Relaxed structures: Pnma Sr2Ge(001) on Pnma CaTiO3(010)

2 cells of Sr2Ge(001) on 3 of CaTiO3(010), with [010] along [001]; the film is strained by +4.3% and +0.7% in the plane and −1.6% along its normal. The learned potential PET-MAD placed the film on the substrate, for up to three pairs of terminations. DFT then relaxed up to 6 Å on each side of the interface, with the rest of the substrate held and the rest of the film rigid, and the same atoms of each slab alone.

The interface (30 Ca, 20 Ge, 90 O, 40 Sr and 30 Ti atoms), relaxed in r2SCAN+rVV10:
210
Lattice="5.3625 0 0 0 16.3323 0 0 0 56" pbc="T T F"
O 3.027 2.587 7.562
O 5.021 5.307 7.562
O 3.027 8.031 7.562
O 5.021 10.751 7.562
O 3.027 13.475 7.562
O 5.021 16.195 7.562
Ca 2.774 0.259 7.772
Ca 5.277 2.984 7.772
Ca 2.774 5.703 7.772
Ca 5.277 8.428 7.772
Ca 2.774 11.148 7.772
Ca 5.277 13.872 7.772
O 1.096 1.595 9.179
O 1.587 4.319 9.178
O 1.096 7.04 9.179
O 1.587 9.763 9.178
O 1.096 12.484 9.179
O 1.587 15.207 9.178
Ti 0.003 0.055 9.414
Ti 2.682 2.776 9.413
Ti 0.003 5.499 9.414
Ti 2.682 8.22 9.413
Ti 0.003 10.943 9.414
Ti 2.682 13.664 9.413
O 3.775 1.091 9.727
O 4.27 3.815 9.726
O 3.775 6.536 9.727
O 4.27 9.259 9.726
O 3.775 11.98 9.727
O 4.27 14.703 9.726
O 0.396 0.099 11.374
Ca 5.337 2.506 11.399
O 2.286 2.821 11.374
Ca 2.708 5.226 11.399
O 0.396 5.543 11.374
Ca 5.337 7.95 11.399
O 2.286 8.265 11.374
Ca 2.708 10.67 11.399
O 0.396 10.987 11.374
Ca 5.337 13.394 11.399
O 2.286 13.71 11.374
Ca 2.708 16.115 11.399
O 3.803 1.143 12.957
O 4.24 3.865 12.957
O 3.803 6.587 12.957
O 4.24 9.309 12.957
O 3.803 12.031 12.957
O 4.24 14.753 12.957
Ti 0 0 13.261
Ti 2.681 2.722 13.261
Ti 0 5.444 13.261
Ti 2.681 8.166 13.261
Ti 0 10.888 13.261
Ti 2.681 13.61 13.261
O 1.122 1.579 13.565
O 1.559 4.302 13.565
O 1.122 7.024 13.565
O 1.559 9.746 13.565
O 1.122 12.468 13.565
O 1.559 15.19 13.565
Ca 2.637 0.225 15.166
O 3.089 2.623 15.166
Ca 0.044 2.947 15.166
O 4.954 5.345 15.166
Ca 2.637 5.669 15.166
O 3.089 8.067 15.166
Ca 0.044 8.391 15.166
O 4.954 10.789 15.166
Ca 2.637 11.113 15.166
O 3.089 13.511 15.166
Ca 0.044 13.835 15.166
O 4.954 16.233 15.166
O 1.122 1.579 16.767
O 1.559 4.302 16.767
O 1.122 7.024 16.767
O 1.559 9.746 16.767
O 1.122 12.468 16.767
O 1.559 15.19 16.767
Ti 0 0 17.071
Ti 2.681 2.722 17.071
Ti 0 5.444 17.071
Ti 2.681 8.166 17.071
Ti 0 10.888 17.071
Ti 2.681 13.61 17.071
O 3.803 1.143 17.375
O 4.24 3.865 17.375
O 3.803 6.587 17.375
O 4.24 9.309 17.375
O 3.803 12.031 17.375
O 4.24 14.753 17.375
O 0.408 0.099 18.976
Ca 5.319 2.497 18.976
O 2.273 2.821 18.976
Ca 2.725 5.219 18.976
O 0.408 5.543 18.976
Ca 5.319 7.941 18.976
O 2.273 8.265 18.976
Ca 2.725 10.663 18.976
O 0.408 10.987 18.976
Ca 5.319 13.386 18.976
O 2.273 13.709 18.976
Ca 2.725 16.108 18.976
O 3.775 1.144 20.54
O 4.269 9.31 20.54
O 3.834 6.62 20.557
O 4.21 14.786 20.557
O 4.224 3.851 20.675
O 3.82 12.017 20.676
Ti 2.629 2.675 20.834
Ti 2.712 8.15 20.802
Ti 0.052 10.84 20.834
Ti 5.332 16.316 20.802
Ti 0.01 5.436 20.933
Ti 2.671 13.601 20.932
O 1.063 1.58 21.187
O 1.557 4.278 21.211
O 1.208 7.017 21.191
O 1.619 9.747 21.186
O 1.125 12.444 21.211
O 1.473 15.183 21.19
Ca 5.307 2.983 22.744
Ca 2.737 11.148 22.744
Ca 2.531 0.038 22.823
O 3.006 2.427 22.799
O 4.977 5.526 22.774
Ca 2.649 5.629 22.812
O 3.182 8.14 22.83
Ca 0.15 8.203 22.824
O 5.038 10.592 22.799
O 3.067 13.693 22.775
Ca 0.033 13.795 22.811
O 4.861 16.305 22.829
O 1.393 4.148 24.165
O 1.289 12.314 24.164
Ti 2.62 2.816 24.53
O 1.394 6.972 24.493
Ti 0.061 10.982 24.53
O 1.288 15.139 24.491
Ti 2.909 8.15 24.609
Ti 5.134 16.316 24.608
O 4.085 3.935 24.822
O 3.959 12.102 24.821
O 1.037 1.492 24.894
Ti 0.077 5.439 24.911
O 1.645 9.659 24.895
Ti 2.604 13.605 24.909
O 3.695 1.237 25.127
O 4.349 9.404 25.129
O 4.097 6.781 25.177
O 3.947 14.947 25.178
Sr 4.979 2.585 26.665
Sr 0.383 8.146 26.677
Sr 3.066 10.753 26.666
Sr 2.298 16.311 26.674
Ge 1.09 5.09 27.328
Ge 1.588 13.256 27.328
Sr 3.773 5.815 28.686
Sr 4.269 13.985 28.685
Ge 4.306 0.782 29.112
Ge 3.729 8.945 29.112
Sr 1.409 3.054 29.798
Sr 1.269 11.221 29.798
Sr 1.239 7.261 30.925
Sr 1.439 15.428 30.925
Ge 4.02 5.031 31.863
Ge 4.02 13.197 31.863
Sr 4.02 1.785 31.981
Sr 4.02 9.951 31.981
Sr 1.34 4.271 33.52
Sr 1.34 12.438 33.52
Ge 1.339 1.021 33.638
Ge 1.339 9.187 33.638
Sr 4.021 7 34.399
Sr 4.021 15.166 34.399
Sr 4.027 2.919 35.807
Sr 4.027 11.085 35.807
Ge 1.344 5.104 36.57
Ge 1.344 13.27 36.57
Sr 1.344 0.184 36.683
Sr 1.344 8.35 36.683
Sr 4.024 5.865 38.233
Sr 4.024 14.031 38.233
Ge 4.025 0.949 38.347
Ge 4.025 9.115 38.347
Sr 1.342 3.134 39.112
Sr 1.342 11.3 39.112
Sr 1.335 7.219 40.513
Sr 1.335 15.386 40.513
Ge 4.02 5.031 41.281
Ge 4.02 13.197 41.281
Sr 4.02 1.785 41.399
Sr 4.02 9.951 41.399
Sr 1.34 4.271 42.938
Sr 1.34 12.438 42.938
Ge 1.339 1.021 43.055
Ge 1.339 9.187 43.055
Sr 4.021 7 43.817
Sr 4.021 15.166 43.817
Sr 4.025 2.971 45.238
Sr 4.025 11.138 45.238
Sr 1.341 0.06 46.053
Ge 1.337 5.019 46.107
Sr 1.341 8.226 46.053
Ge 1.337 13.185 46.107
Ge 4.02 0.989 47.603
Ge 4.02 9.155 47.603
Sr 4.019 6.054 47.821
Sr 4.019 14.22 47.821
Sr 1.34 2.655 48.391
Sr 1.34 10.822 48.391

The strained slab of Pnma Sr2Ge(001) alone (20 Ge and 40 Sr atoms), relaxed in r2SCAN+rVV10:
60
Lattice="5.3625 0 0 0 16.3323 0 0 0 35.84" pbc="T T F"
Sr 4.018 3.438 6.997
Sr 4.018 11.604 6.997
Sr 1.336 0.044 7.582
Sr 1.336 8.21 7.582
Ge 1.337 5.081 7.794
Ge 1.337 13.247 7.794
Ge 4.017 1.078 9.271
Sr 4.018 6.032 9.329
Ge 4.017 9.244 9.271
Sr 4.018 14.198 9.329
Sr 1.338 3.103 10.149
Sr 1.338 11.269 10.149
Sr 1.338 7.229 11.576
Sr 1.338 15.395 11.576
Ge 4.017 5.081 12.326
Ge 4.017 13.247 12.326
Sr 4.017 1.835 12.444
Sr 4.017 10.001 12.444
Sr 1.337 4.321 13.983
Sr 1.337 12.488 13.983
Ge 1.337 1.071 14.101
Ge 1.337 9.237 14.101
Sr 4.018 7.05 14.862
Sr 4.018 15.216 14.862
Sr 4.024 2.969 16.27
Sr 4.024 11.135 16.27
Ge 1.341 5.154 17.033
Ge 1.341 13.32 17.033
Sr 1.341 0.234 17.146
Sr 1.341 8.4 17.146
Sr 4.021 5.915 18.696
Sr 4.021 14.081 18.696
Ge 4.023 0.999 18.81
Ge 4.023 9.165 18.81
Sr 1.339 3.184 19.575
Sr 1.339 11.35 19.575
Sr 1.332 7.269 20.976
Sr 1.332 15.435 20.976
Ge 4.017 5.081 21.744
Ge 4.017 13.247 21.744
Sr 4.017 1.835 21.862
Sr 4.017 10.001 21.862
Sr 1.337 4.321 23.401
Sr 1.337 12.488 23.401
Ge 1.337 1.071 23.519
Ge 1.337 9.237 23.519
Sr 4.018 7.05 24.28
Sr 4.018 15.216 24.28
Sr 4.022 3.022 25.701
Sr 4.022 11.188 25.701
Sr 1.338 0.11 26.516
Sr 1.338 8.276 26.516
Ge 1.334 5.069 26.57
Ge 1.334 13.235 26.57
Ge 4.017 1.039 28.067
Ge 4.017 9.205 28.067
Sr 4.017 6.104 28.284
Sr 4.017 14.27 28.284
Sr 1.337 2.706 28.854
Sr 1.337 10.872 28.854

The interface (30 Ca, 20 Ge, 90 O, 40 Sr and 30 Ti atoms), relaxed in r2SCAN+rVV10:
210
Lattice="5.3625 0 0 0 16.3323 0 0 0 56" pbc="T T F"
O 3.849 1.161 7.358
O 4.197 3.883 7.355
O 3.849 6.605 7.358
O 4.197 9.327 7.355
O 3.849 12.049 7.358
O 4.197 14.771 7.355
Ti 5.262 0.09 7.714
Ti 2.783 2.813 7.714
Ti 5.262 5.534 7.714
Ti 2.783 8.257 7.714
Ti 5.262 10.978 7.714
Ti 2.783 13.701 7.714
O 1.206 1.425 7.88
O 1.479 4.148 7.881
O 1.206 6.869 7.88
O 1.479 9.592 7.881
O 1.206 12.313 7.88
O 1.479 15.036 7.881
Ca 2.592 0.178 9.383
Ca 0.092 2.899 9.383
Ca 2.592 5.622 9.383
Ca 0.092 8.343 9.383
Ca 2.592 11.066 9.383
Ca 0.092 13.787 9.383
O 3.115 2.633 9.52
O 4.931 5.353 9.519
O 3.115 8.077 9.52
O 4.931 10.797 9.519
O 3.115 13.521 9.52
O 4.931 16.241 9.519
O 1.131 1.59 11.095
O 1.552 4.312 11.096
O 1.131 7.034 11.095
O 1.552 9.756 11.096
O 1.131 12.478 11.095
O 1.552 15.2 11.096
Ti 2.668 2.654 11.435
Ti 0.013 5.375 11.436
Ti 2.668 8.098 11.435
Ti 0.013 10.819 11.436
Ti 2.668 13.542 11.435
Ti 0.013 16.263 11.436
O 3.813 1.172 11.738
O 4.233 3.894 11.739
O 3.813 6.616 11.738
O 4.233 9.338 11.739
O 3.813 12.06 11.738
O 4.233 14.782 11.739
O 0.408 0.099 13.305
Ca 5.319 2.497 13.305
O 2.273 2.821 13.305
Ca 2.725 5.219 13.305
O 0.408 5.543 13.305
Ca 5.319 7.941 13.305
O 2.273 8.265 13.305
Ca 2.725 10.663 13.305
O 0.408 10.987 13.305
Ca 5.319 13.386 13.305
O 2.273 13.709 13.305
Ca 2.725 16.108 13.305
O 3.803 1.143 14.906
O 4.24 3.865 14.906
O 3.803 6.587 14.906
O 4.24 9.309 14.906
O 3.803 12.031 14.906
O 4.24 14.753 14.906
Ti 0 0 15.21
Ti 2.681 2.722 15.21
Ti 0 5.444 15.21
Ti 2.681 8.166 15.21
Ti 0 10.888 15.21
Ti 2.681 13.61 15.21
O 1.122 1.579 15.514
O 1.559 4.302 15.514
O 1.122 7.024 15.514
O 1.559 9.746 15.514
O 1.122 12.468 15.514
O 1.559 15.19 15.514
Ca 2.637 0.225 17.115
O 3.089 2.623 17.115
Ca 0.044 2.947 17.115
O 4.954 5.345 17.115
Ca 2.637 5.669 17.115
O 3.089 8.067 17.115
Ca 0.044 8.391 17.115
O 4.954 10.789 17.115
Ca 2.637 11.113 17.115
O 3.089 13.511 17.115
Ca 0.044 13.835 17.115
O 4.954 16.233 17.115
O 1.122 1.579 18.716
O 1.559 4.302 18.716
O 1.122 7.024 18.716
O 1.559 9.746 18.716
O 1.122 12.468 18.716
O 1.559 15.19 18.716
Ti 0 0 19.02
Ti 2.681 2.722 19.02
Ti 0 5.444 19.02
Ti 2.681 8.166 19.02
Ti 0 10.888 19.02
Ti 2.681 13.61 19.02
O 3.803 1.143 19.324
O 4.24 3.865 19.324
O 3.803 6.587 19.324
O 4.24 9.309 19.324
O 3.803 12.031 19.324
O 4.24 14.753 19.324
Ca 2.683 5.213 20.825
Ca 5.36 13.378 20.826
O 0.36 0.124 20.926
Ca 5.266 2.483 20.919
O 2.228 2.768 20.922
O 0.385 5.565 20.912
Ca 0.01 7.969 20.88
O 2.321 8.29 20.928
Ca 2.777 10.649 20.92
O 0.452 10.934 20.924
O 2.296 13.73 20.911
Ca 2.671 16.135 20.878
O 3.738 6.508 22.424
O 4.306 14.674 22.425
O 3.696 1.142 22.639
O 4.101 3.847 22.571
O 4.347 9.309 22.643
O 3.941 12.013 22.571
Ti 2.543 2.756 22.825
Ti 5.308 5.533 22.842
Ti 0.137 10.924 22.827
Ti 2.735 13.699 22.84
Ti 5.234 0.01 22.925
Ti 2.81 8.177 22.928
O 1.399 4.261 22.992
O 1.281 12.429 22.992
O 0.997 1.565 23.193
O 1.096 7.014 23.171
O 1.683 9.731 23.198
O 1.585 15.181 23.167
Ca 2.611 5.56 24.345
Ca 0.07 13.729 24.348
Ca 5.074 2.968 24.514
Ca 2.967 11.139 24.519
Ca 2.512 0.379 24.662
O 4.918 5.271 24.736
O 3.302 7.828 24.659
Ca 0.169 8.551 24.666
O 3.125 13.441 24.736
O 4.743 15.998 24.656
O 2.773 2.821 24.84
O 5.269 10.995 24.84
Sr 4.302 6.291 26.885
Sr 3.737 14.454 26.889
Sr 1.928 3.037 27.278
Sr 0.749 11.222 27.288
Ge 1.316 8.135 27.577
Ge 1.357 16.289 27.573
Sr 4.134 0.831 29.126
Sr 3.905 8.996 29.125
Ge 4.323 3.992 29.151
Ge 3.703 12.156 29.154
Sr 1.389 6.109 29.954
Sr 1.285 14.276 29.961
Sr 1.345 2.082 31.324
Sr 1.331 10.246 31.321
Ge 4.019 8.054 32.111
Ge 4.019 16.22 32.111
Sr 4.018 4.808 32.228
Sr 4.018 12.974 32.228
Sr 1.338 7.294 33.767
Sr 1.338 15.461 33.767
Ge 1.338 4.044 33.885
Ge 1.338 12.21 33.885
Sr 4.02 1.857 34.646
Sr 4.02 10.023 34.646
Sr 4.025 5.942 36.054
Sr 4.025 14.108 36.054
Ge 1.342 8.127 36.817
Ge 1.342 16.293 36.817
Sr 1.343 3.207 36.931
Sr 1.343 11.373 36.931
Sr 4.022 0.722 38.48
Sr 4.022 8.888 38.48
Ge 4.024 3.972 38.594
Ge 4.024 12.138 38.594
Sr 1.34 6.157 39.359
Sr 1.34 14.323 39.359
Sr 1.333 2.076 40.76
Sr 1.333 10.242 40.76
Ge 4.019 8.054 41.528
Ge 4.019 16.22 41.528
Sr 4.018 4.808 41.646
Sr 4.018 12.974 41.646
Sr 1.338 7.294 43.185
Sr 1.338 15.461 43.185
Ge 1.338 4.044 43.303
Ge 1.338 12.21 43.303
Sr 4.02 1.857 44.064
Sr 4.02 10.023 44.064
Sr 4.023 5.995 45.485
Sr 4.023 14.161 45.485
Sr 1.339 3.083 46.3
Sr 1.339 11.249 46.3
Ge 1.335 8.042 46.354
Ge 1.335 16.208 46.354
Ge 4.018 4.011 47.851
Ge 4.018 12.178 47.851
Sr 4.018 0.911 48.068
Sr 4.018 9.077 48.068
Sr 1.339 5.678 48.638
Sr 1.339 13.845 48.638
